Relaxed crystal structures

Ca5Ru2N6 (C2/c), relaxed in r2SCAN:
{"group": "C2/c", "cell": {"a": 10.028, "b": 6.424, "c": 12.554, "beta": 102.8}, "sites": [["Ca", "4e", 0, 0.1242, 0.25], ["Ca", "8f", 0.0625, 0.2405, 0.0006], ["Ca", "8f", 0.1589, 0.3908, 0.7186], ["Ru", "8f", 0.2306, 0.4081, 0.4423], ["N", "8f", 0.0473, 0.4603, 0.3743], ["N", "8f", 0.1424, 0.0358, 0.6453], ["N", "8f", 0.2061, 0.0299, 0.4133]]}

Ca3MnN3 (Cmcm), relaxed in r2SCAN:
{"group": "Cmcm", "cell": {"a": 8.338, "b": 10.185, "c": 5.011}, "sites": [["Ca", "4c", 0, 0.1078, 0.75], ["Ca", "8g", 0.2876, 0.116, 0.25], ["Mn", "4c", 0, 0.3005, 0.25], ["N", "4c", 0, 0.1255, 0.25], ["N", "8g", 0.1921, 0.3745, 0.25]]}

CaMnN2 (Fdd2), relaxed in r2SCAN:
{"group": "Fdd2", "cell": {"a": 6.942, "b": 8.385, "c": 6.881}, "sites": [["Ca", "8a", 0, 0, 0], ["Mn", "8a", 0, 0, 0.4622], ["N", "16b", 0.0418, 0.2142, 0.5513]]}

CaCrN2 (Fdd2), relaxed in r2SCAN:
{"group": "Fdd2", "cell": {"a": 7.133, "b": 8.067, "c": 7.156}, "sites": [["Ca", "8a", 0, 0, 0], ["Cr", "8a", 0, 0, 0.4598], ["N", "16b", 0.0419, 0.2107, 0.5633]]}

Ca3MnN3 (P63/m), relaxed in r2SCAN:
{"group": "P6_3/m", "cell": {"a": 7.161, "c": 5.005}, "sites": [["Ca", "6h", 0.3665, 0.0947, 0.25], ["Mn", "2c", "1/3", "2/3", 0.25], ["N", "6h", 0.2884, 0.4002, 0.25]]}

CaFeN2 (Fdd2), relaxed in r2SCAN:
{"group": "Fdd2", "cell": {"a": 7.236, "b": 8.103, "c": 6.758}, "sites": [["Ca", "8a", 0, 0, 0], ["Fe", "8a", 0, 0, 0.4706], ["N", "16b", 0.0426, 0.2095, 0.5703]]}

CaFe2N3 (Cmc21), relaxed in r2SCAN:
{"group": "Cmc2_1", "cell": {"a": 10.081, "b": 5.81, "c": 5.113}, "sites": [["Ca", "4a", 0, 0.307, 0.49], ["Fe", "8b", 0.1714, 0.1636, 0.0121], ["N", "8b", 0.2047, 0.1292, 0.3689], ["N", "4a", 0, 0.2726, 0.98]]}

Ca2FeN3 (C2/c), relaxed in r2SCAN:
{"group": "C2/c", "cell": {"a": 5.386, "b": 10.296, "c": 11.574, "beta": 92.36}, "sites": [["Ca", "8f", 0.2629, 0.701, 0.1482], ["Ca", "8f", 0.2599, 0.3897, 0.0744], ["Fe", "8f", 0.2616, 0.9996, 0.1622], ["N", "4e", 0, 0.9845, 0.25], ["N", "4e", 0.5, 0.9207, 0.25], ["N", "8f", 0.292, 0.1659, 0.1336], ["N", "8f", 0.2379, 0.9064, 0.0375]]}

Ca5Fe2N6 (C2/c), relaxed in r2SCAN:
{"group": "C2/c", "cell": {"a": 9.809, "b": 6.544, "c": 11.823, "beta": 104.71}, "sites": [["Ca", "4e", 0, 0.1093, 0.25], ["Ca", "8f", 0.0609, 0.2456, 0], ["Ca", "8f", 0.1629, 0.3932, 0.7278], ["Fe", "8f", 0.2374, 0.4146, 0.4592], ["N", "8f", 0.0625, 0.4477, 0.3778], ["N", "8f", 0.1412, 0.048, 0.6299], ["N", "8f", 0.2171, 0.963, 0.4092]]}

CaFeN (P42/mmc), relaxed in PBEsol:
{"group": "P4_2/mmc", "cell": {"a": 3.567, "c": 6.964}, "sites": [["Ca", "2e", 0, 0, 0.25], ["Fe", "2b", 0.5, 0.5, 0], ["N", "2c", 0, 0.5, 0]]}

CaFeN2 (P21/c), relaxed in r2SCAN:
{"group": "P2_1/c", "cell": {"a": 5.752, "b": 7.742, "c": 5.161, "beta": 116.08}, "sites": [["Ca", "4e", 0.3266, 0.5967, 0.1642], ["Fe", "4e", 0.087, 0.1334, 0.1066], ["N", "4e", 0.2573, 0.9299, 0.1076], ["N", "4e", 0.15, 0.1756, 0.4658]]}

CaMnN2 (P21/c), relaxed in PBEsol:
{"group": "P2_1/c", "cell": {"a": 5.668, "b": 7.284, "c": 5.506, "beta": 115.32}, "sites": [["Ca", "4e", 0.3257, 0.5899, 0.1875], ["Mn", "4e", 0.0976, 0.1348, 0.1094], ["N", "4e", 0.2537, 0.9223, 0.0863], ["N", "4e", 0.1548, 0.1839, 0.4379]]}

CaMnN2 (P21/c), relaxed in r2SCAN:
{"group": "P2_1/c", "cell": {"a": 5.795, "b": 7.915, "c": 5.115, "beta": 116.12}, "sites": [["Ca", "4e", 0.3313, 0.5966, 0.1652], ["Mn", "4e", 0.0859, 0.1369, 0.1062], ["N", "4e", 0.2522, 0.9319, 0.1051], ["N", "4e", 0.156, 0.1715, 0.4805]]}
